Relaxed structures: Pm-3m TiRu(110) on Cmcm Nb2B3(010)

3 cells of TiRu(110) on 4 of Nb2B3(010), with [001] along [001]; the film is strained by +1.9% and +1.6% in the plane and −1.1% along its normal. The learned potential PET-MAD placed the film on the substrate, for up to three pairs of terminations. DFT then relaxed up to 6 Å on each side of the interface, with the rest of the substrate held and the rest of the film rigid, and the same atoms of each slab alone.

The interface (48 B, 32 Nb, 18 Ru and 18 Ti atoms), relaxed in r2SCAN+rVV10:
116
Lattice="3.1233 0 0 0 13.207 0 0 0 44.8" pbc="T T F"
Nb 0.782 1.65 7.133
Nb 0.782 4.951 7.133
Nb 0.782 8.253 7.133
Nb 0.782 11.555 7.133
B 2.344 3.297 7.831
B 2.344 6.599 7.831
B 2.344 9.901 7.831
B 2.344 13.202 7.831
B 0.781 3.3 8.772
B 0.781 6.601 8.772
B 0.781 9.903 8.772
B 0.781 13.205 8.772
Nb 2.342 1.649 9.689
Nb 2.342 4.951 9.689
Nb 2.342 8.253 9.689
Nb 2.342 11.555 9.689
B 0.78 3.3 10.57
B 0.78 6.602 10.57
B 0.78 9.903 10.57
B 0.78 13.205 10.57
B 2.342 3.3 11.467
B 2.342 6.602 11.467
B 2.342 9.904 11.467
B 2.342 13.206 11.467
Nb 0.781 1.651 12.342
Nb 0.781 4.953 12.342
Nb 0.781 8.254 12.342
Nb 0.781 11.556 12.342
B 2.342 0 13.253
B 2.342 3.302 13.253
B 2.342 6.604 13.253
B 2.342 9.905 13.253
B 0.781 0 14.216
B 0.781 3.302 14.216
B 0.781 6.604 14.216
B 0.781 9.905 14.216
Nb 2.342 1.651 14.943
Nb 2.342 4.953 14.943
Nb 2.342 8.254 14.943
Nb 2.342 11.556 14.943
Nb 0.781 0 16.793
Nb 0.781 3.302 16.793
Nb 0.781 6.604 16.793
Nb 0.781 9.905 16.793
B 2.342 1.651 17.52
B 2.342 4.953 17.52
B 2.342 8.254 17.52
B 2.342 11.556 17.52
B 0.781 1.651 18.483
B 0.781 4.953 18.483
B 0.781 8.254 18.483
B 0.781 11.556 18.483
Nb 2.342 0 19.394
Nb 2.342 3.302 19.394
Nb 2.342 6.604 19.394
Nb 2.342 9.905 19.394
B 0.781 1.648 20.273
B 0.781 4.956 20.273
B 0.781 8.265 20.295
B 0.781 11.545 20.295
B 2.342 1.65 21.153
B 2.342 4.953 21.153
B 2.342 8.264 21.193
B 2.342 11.547 21.193
Nb 0.781 0 22.055
Nb 0.781 3.302 22.055
Nb 0.781 6.604 22.055
Nb 0.781 9.905 22.093
B 2.343 1.654 22.957
B 2.343 4.95 22.956
B 2.342 8.231 23.046
B 2.342 11.579 23.046
B 0.781 1.667 23.836
B 0.781 4.937 23.836
B 0.781 8.223 23.949
B 0.781 11.588 23.95
Nb 2.342 0.091 24.699
Nb 2.344 3.302 24.664
Nb 2.342 6.513 24.699
Nb 2.342 9.905 24.763
Ti 0.783 7.759 26.975
Ti 0.782 12.043 26.973
Ru 2.346 1.051 27.124
Ti 0.784 3.297 27.072
Ru 2.346 5.544 27.123
Ru 2.346 9.901 27.238
Ti 0.784 1.077 29.166
Ru 2.345 3.298 29.213
Ti 0.784 5.517 29.166
Ru 2.345 7.701 29.207
Ru 2.345 12.101 29.207
Ti 0.784 9.901 29.263
Ru 2.345 1.097 31.334
Ti 0.784 3.298 31.324
Ru 2.345 5.498 31.334
Ti 0.784 7.682 31.337
Ti 0.784 12.12 31.337
Ru 2.345 9.901 31.351
Ru 2.347 3.298 33.442
Ru 2.347 7.7 33.442
Ru 2.347 12.102 33.442
Ti 0.782 1.097 33.465
Ti 0.782 5.499 33.465
Ti 0.782 9.901 33.465
Ru 2.349 1.096 35.589
Ru 2.349 5.498 35.589
Ru 2.349 9.901 35.589
Ti 0.789 3.298 35.657
Ti 0.789 7.7 35.657
Ti 0.789 12.102 35.657
Ru 2.354 3.296 37.586
Ru 2.354 7.699 37.586
Ru 2.354 12.101 37.586
Ti 0.79 1.097 37.738
Ti 0.79 5.5 37.738
Ti 0.79 9.902 37.738

The strained slab of Pm-3m TiRu(110) alone (18 Ru and 18 Ti atoms), relaxed in r2SCAN+rVV10:
36
Lattice="3.1233 0 0 0 13.207 0 0 0 24" pbc="T T F"
Ti 0.782 3.298 6.694
Ti 0.783 7.699 6.694
Ti 0.783 12.101 6.694
Ru 2.345 1.098 6.833
Ru 2.344 5.5 6.833
Ru 2.345 9.902 6.833
Ti 0.781 1.097 8.777
Ru 2.343 3.299 8.82
Ti 0.781 5.499 8.779
Ru 2.344 7.701 8.82
Ti 0.782 9.902 8.778
Ru 2.343 12.104 8.82
Ru 2.343 1.098 10.946
Ti 0.781 3.298 10.937
Ru 2.343 5.5 10.947
Ti 0.781 7.701 10.937
Ru 2.343 9.903 10.947
Ti 0.781 12.103 10.937
Ru 2.344 3.299 13.042
Ru 2.344 7.701 13.042
Ru 2.344 12.103 13.042
Ti 0.779 1.098 13.065
Ti 0.779 5.5 13.065
Ti 0.779 9.902 13.065
Ru 2.346 1.097 15.189
Ru 2.346 5.499 15.189
Ru 2.346 9.902 15.189
Ti 0.786 3.299 15.257
Ti 0.786 7.701 15.257
Ti 0.786 12.103 15.257
Ru 2.351 3.297 17.186
Ru 2.351 7.7 17.186
Ru 2.351 12.102 17.186
Ti 0.787 1.098 17.338
Ti 0.787 5.501 17.338
Ti 0.787 9.903 17.338
